Relaxed crystal structures

Bi5Zr2O12 (C2/m), relaxed in r2SCAN:
{"group": "C2/m", "cell": {"a": 13.163, "b": 6.41, "c": 7.316, "beta": 108.74}, "sites": [["Bi", "2a", 0, 0, 0], ["Bi", "4i", 0.2807, 0, 0.1565], ["Bi", "4i", 0.3195, 0, 0.6759], ["Zr", "4h", 0, 0.2456, 0.5], ["O", "4i", 0.0065, 0, 0.6884], ["O", "4i", 0.493, 0, 0.6867], ["O", "8j", 0.1396, 0.222, 0.0993], ["O", "8j", 0.1668, 0.2845, 0.5926]]}

PuIn2Bi (P4/mmm), relaxed in r2SCAN:
{"group": "P4/mmm", "cell": {"a": 4.668, "c": 4.931}, "sites": [["Pu", "1a", 0, 0, 0], ["In", "2e", 0, 0.5, 0.5], ["Bi", "1c", 0.5, 0.5, 0]]}

SmIn2Bi (P4/mmm), relaxed in r2SCAN:
{"group": "P4/mmm", "cell": {"a": 4.731, "c": 4.863}, "sites": [["Sm", "1a", 0, 0, 0], ["In", "2e", 0, 0.5, 0.5], ["Bi", "1c", 0.5, 0.5, 0]]}

Dy6Fe2In (Immm), relaxed in r2SCAN:
{"group": "Immm", "cell": {"a": 9.589, "b": 9.653, "c": 10.012}, "sites": [["Dy", "8l", 0, 0.2871, 0.2324], ["Dy", "8m", 0.206, 0, 0.1864], ["Dy", "8n", 0.2857, 0.3132, 0], ["Fe", "4g", 0, 0.1187, 0], ["Fe", "4i", 0, 0, 0.3899], ["In", "2b", 0, 0.5, 0.5], ["In", "2d", 0.5, 0, 0.5]]}

Dy (P63/mmc), relaxed in r2SCAN:
{"group": "P6_3/mmc", "cell": {"a": 3.601, "c": 5.751}, "sites": [["Dy", "2c", "1/3", "2/3", 0.25]]}

Fe6CoAl (R-3m), relaxed in r2SCAN:
{"group": "R-3m", "cell": {"a": 8.13, "c": 4.936}, "sites": [["Al", "3a", 0, 0, 0], ["Co", "3b", 0, 0, 0.5], ["Fe", "9e", 0.5, 0, 0], ["Fe", "9d", 0.5, 0, 0.5]]}
